Relaxed surfaces of AlAg5 (P-62m)

Miller indices refer to the conventional cell with roughly a = 5.0 Å, c = 4.7 Å. A slab's termination, or an adsorbate's site, needn't be the most stable one. Unless it was free, the lattice is the bulk crystal's, which may come from another functional.

A (0001) slab (10 Ag and 2 Al atoms), relaxed in r2SCAN with the first 6 atoms held:
12
Lattice="4.9685 0 0 -2.4843 4.3029 0 0 0 21.4888" pbc="T T F"
Ag 1.636 0 5.931
Ag -0.818 1.417 5.931
Ag 1.666 2.886 5.931
Al 0 0 8.313
Ag 2.484 1.434 8.313
Ag 0 2.869 8.313
Ag 1.625 0 10.681
Ag -0.813 1.408 10.681
Ag 1.672 2.895 10.681
Al 0 0 12.987
Ag 2.484 1.434 13.1
Ag 0 2.869 13.1

A (0001) slab with H added as an adsorbate (10 Ag, 2 Al and 1 H atoms), relaxed in r2SCAN with the first 6 atoms held:
13
Lattice="4.9685 0 0 -2.4843 4.3029 0 0 0 21.4888" pbc="T T F"
Ag 2.484 1.434 5.902
Ag 0 2.869 5.902
Al 0 0 6.003
Ag 1.619 0 8.313
Ag -0.81 1.403 8.313
Ag 1.675 2.9 8.313
Al 0 0 10.521
Ag 2.484 1.434 10.723
Ag 0 2.869 10.723
Ag 1.619 0 13.057
Ag -0.809 1.402 13.057
Ag 1.675 2.901 13.057
H 0 0 14.107

A (0001) slab with H added as an adsorbate (10 Ag, 2 Al and 1 H atoms), relaxed in r2SCAN with the first 6 atoms held:
13
Lattice="4.9685 0 0 -2.4843 4.3029 0 0 0 21.4888" pbc="T T F"
Ag 2.484 1.434 5.902
Ag 0 2.869 5.902
Al 0 0 6.003
Ag 1.619 0 8.313
Ag -0.81 1.403 8.313
Ag 1.675 2.9 8.313
Ag 0 2.865 10.582
Ag 2.484 1.431 10.71
Al 2.485 4.299 10.699
Ag -0.796 1.424 13.038
Ag 1.644 2.892 13.039
Ag -0.846 4.27 13.039
H 0.001 2.859 14.047

A (0001) slab with H added as an adsorbate (10 Ag, 2 Al and 1 H atoms), relaxed in r2SCAN with the first 6 atoms held:
13
Lattice="4.9685 0 0 -2.4843 4.3029 0 0 0 21.4888" pbc="T T F"
Ag 2.484 1.434 5.902
Ag 0 2.869 5.902
Al 0 0 6.003
Ag 1.619 0 8.313
Ag -0.81 1.403 8.313
Ag 1.675 2.9 8.313
Al -0.03 0.051 10.607
Ag 2.455 1.454 10.683
Ag -0.003 2.904 10.683
Ag 1.556 0.118 13.033
Ag 1.604 3.014 13.033
Ag -0.898 1.555 13.07
H -1.767 3.061 14.056

A (0001) slab with H added as an adsorbate (10 Ag, 2 Al and 1 H atoms), relaxed in r2SCAN with the first 6 atoms held:
13
Lattice="4.9685 0 0 -2.4843 4.3029 0 0 0 21.4888" pbc="T T F"
Ag 1.636 0 5.931
Ag -0.818 1.417 5.931
Ag 1.666 2.886 5.931
Al 0 0 8.313
Ag 2.484 1.434 8.313
Ag 0 2.869 8.313
Ag 1.612 0 10.645
Ag -0.806 1.396 10.645
Ag 1.678 2.907 10.645
Ag 2.484 1.434 12.936
Ag 0 2.869 12.936
Al 0 0 12.992
H 0 0 14.607

A (0001) slab with CO added as an adsorbate (10 Ag, 2 Al, 1 C and 1 O atoms), relaxed in r2SCAN with the first 6 atoms held:
14
Lattice="4.9685 0 0 -2.4843 4.3029 0 0 0 21.4888" pbc="T T F"
Ag 1.636 0 5.931
Ag -0.818 1.417 5.931
Ag 1.666 2.886 5.931
Al 0 0 8.313
Ag 2.484 1.434 8.313
Ag 0 2.869 8.313
Ag 1.622 0.004 10.642
Ag -0.806 1.406 10.641
Ag 1.678 2.904 10.638
Al 0.002 0.004 12.957
Ag 2.491 1.444 13.006
Ag 0.007 2.877 13.006
C 0.033 0.04 14.935
O 0.05 0.058 16.079

A (0001) slab with CO added as an adsorbate (10 Ag, 2 Al, 1 C and 1 O atoms), relaxed in r2SCAN with the first 6 atoms held:
14
Lattice="4.9685 0 0 -2.4843 4.3029 0 0 0 21.4888" pbc="T T F"
Ag 2.484 1.434 5.902
Ag 0 2.869 5.902
Al 0 0 6.003
Ag 1.619 0 8.313
Ag -0.81 1.403 8.313
Ag 1.675 2.9 8.313
Ag 0 2.869 10.636
Al 0 0 10.666
Ag 2.484 1.434 10.724
Ag 1.619 0.015 13.067
Ag 4.146 1.395 13.067
Ag 1.688 2.893 13.067
C 0 2.869 14.712
O 0 2.869 15.862
